Relaxed structures from a DFT study of As on Si's site next to interstitial H in SiC (P63mc); 4H polytype, on the quasi-cubic site of Si

They can include metastable forms, forms that only their symmetry keeps from distorting, and reference structures, such as a clean host or a free molecule. Many lattices were held, and may come from another functional. Learned potentials proposed many of the starting structures, and made any amorphous part.

A supercell with the defect (1 As, 80 C, 1 H and 79 Si atoms, charge +1, net moment 1 μB), relaxed in HSE06:
161
Lattice="-6.1558 10.6622 0 7.6948 -2.6655 -10.0772 -12.3116 -5.3311 0" pbc="T T T"
Si -4.614 -7.994 -10.074
Si 4.62 -2.663 -10.075
Si -9.226 -0.002 -10.072
Si 1.543 2.664 -10.076
Si -3.079 5.329 -10.076
Si 0.003 5.331 -10.073
C -6.155 -5.33 -8.185
C -3.074 -5.345 -8.216
C -7.702 -2.662 -8.192
C -4.628 -2.655 -8.216
C -1.528 -2.66 -8.184
C 1.546 -2.663 -8.19
C 4.62 -2.665 -8.187
C -9.233 0 -8.185
C -6.157 0.001 -8.188
C -3.077 0.002 -8.189
C 0.005 0.004 -8.19
C 3.079 0.002 -8.188
C -10.772 2.66 -8.188
C -7.694 2.665 -8.188
C -4.617 2.666 -8.189
C -1.54 2.666 -8.188
C 1.538 2.667 -8.189
C -6.153 5.331 -8.188
C -3.077 5.331 -8.187
C 0 5.329 -8.188
Si -3.084 -3.557 -7.656
Si -4.62 -6.233 -7.563
Si 0.013 -3.557 -7.586
Si -6.17 -3.549 -7.566
Si -7.697 -0.888 -7.557
Si -4.62 -0.888 -7.568
Si -1.536 -0.876 -7.586
Si 1.543 -0.886 -7.563
Si 4.616 -0.889 -7.558
Si -9.233 1.774 -7.557
Si -6.157 1.776 -7.561
Si -3.08 1.78 -7.561
Si 0 1.782 -7.561
Si 3.073 1.778 -7.559
Si -7.696 4.44 -7.568
Si -4.614 4.44 -7.561
Si -1.539 4.441 -7.558
Si 1.539 4.443 -7.557
Si -3.073 7.107 -7.561
Si -0.001 7.103 -7.558
H -4.286 -4.25 -6.296
C -3.395 -3.736 -5.818
C -7.702 -6.225 -5.664
C -9.255 -3.554 -5.664
C -6.212 -3.549 -5.655
C -10.776 -0.888 -5.663
C -7.701 -0.889 -5.662
C -4.62 -0.884 -5.666
C 1.54 -0.887 -5.663
C -1.526 -0.832 -5.674
C -12.321 1.759 -5.664
C -9.237 1.773 -5.662
C -6.158 1.777 -5.664
C -3.081 1.777 -5.665
C -0.004 1.786 -5.664
C -10.796 4.392 -5.654
C -7.692 4.438 -5.666
C -4.616 4.441 -5.665
C -1.544 4.437 -5.663
C -6.099 7.092 -5.674
C -3.07 7.104 -5.664
Si -9.231 -5.326 -5.039
Si -6.172 -5.34 -5.032
Si -7.73 -2.662 -5.036
Si -4.697 -2.637 -5.023
As -1.462 -2.622 -4.992
Si -9.236 0 -5.04
Si -6.166 0.005 -5.04
Si -3.1 0.019 -5.032
Si 0.032 0.03 -5.029
Si -10.787 2.634 -5.036
Si -13.845 2.662 -5.04
Si -7.696 2.655 -5.04
Si -4.62 2.665 -5.04
Si -1.543 2.667 -5.039
Si 1.534 2.673 -5.039
Si -9.249 5.248 -5.022
Si -6.15 5.304 -5.032
Si -3.075 5.329 -5.039
Si -0.005 5.323 -5.04
Si -4.574 8.012 -5.028
C -9.231 -5.331 -3.15
C -12.313 -0.003 -3.15
C -13.848 2.665 -3.152
C -4.616 2.665 -3.151
C -1.541 2.664 -3.151
C -3.079 5.33 -3.152
C -10.774 -2.664 -3.149
C -7.699 -2.665 -3.146
C -4.614 -2.664 -3.147
C -9.234 0 -3.15
C -6.156 0 -3.15
C -3.076 0 -3.149
C 0.004 0.003 -3.147
C -10.774 2.66 -3.146
C -7.694 2.665 -3.15
C -12.312 5.329 -3.146
C -9.23 5.331 -3.147
C -6.154 5.331 -3.149
C -7.673 8.008 -3.072
C -4.609 7.998 -3.146
Si -10.764 -4.438 -2.52
Si -7.694 -4.441 -2.518
Si -12.313 -1.777 -2.522
Si -9.235 -1.774 -2.519
Si -6.163 -1.774 -2.516
Si -3.094 -1.761 -2.5
Si -13.851 0.889 -2.524
Si -10.773 0.885 -2.52
Si -7.695 0.888 -2.521
Si -4.619 0.892 -2.518
Si -1.536 0.894 -2.515
Si -9.234 3.544 -2.516
Si -6.153 3.549 -2.518
Si -15.377 3.557 -2.515
Si -12.31 3.551 -2.518
Si -3.076 3.554 -2.519
Si -10.775 6.217 -2.518
Si -7.689 6.195 -2.5
Si -4.61 6.219 -2.516
Si -6.115 8.907 -2.489
C -10.77 -4.448 -0.63
C -12.311 -1.778 -0.628
C -9.232 -1.776 -0.623
C -6.153 -1.777 -0.622
C -13.856 0.892 -0.633
C -10.771 0.888 -0.624
C -7.691 0.89 -0.624
C -4.612 0.889 -0.624
C -1.535 0.888 -0.621
C -15.386 3.554 -0.622
C -12.31 3.554 -0.622
C -9.232 3.554 -0.622
C -6.152 3.556 -0.624
C -3.076 3.554 -0.623
C -13.849 6.22 -0.622
C -10.77 6.22 -0.624
C -7.693 6.219 -0.618
C -4.617 6.221 -0.624
C -9.231 8.886 -0.617
C -6.146 8.887 -0.609
Si -10.773 -2.676 -0.02
Si -7.694 -2.668 -0.006
Si -12.322 0.004 -0.021
Si -9.23 0.001 -0.014
Si -6.152 0.001 -0.006
Si -13.85 2.664 -0.002
Si -10.774 2.665 -0.006
Si -7.691 2.667 -0.006
Si -4.614 2.666 -0.002
Si -1.537 2.666 -0.002
Si -15.388 5.329 -0.002
Si -12.312 5.329 -0.003
Si -9.236 5.329 0.001
Si -3.079 5.331 -0.005
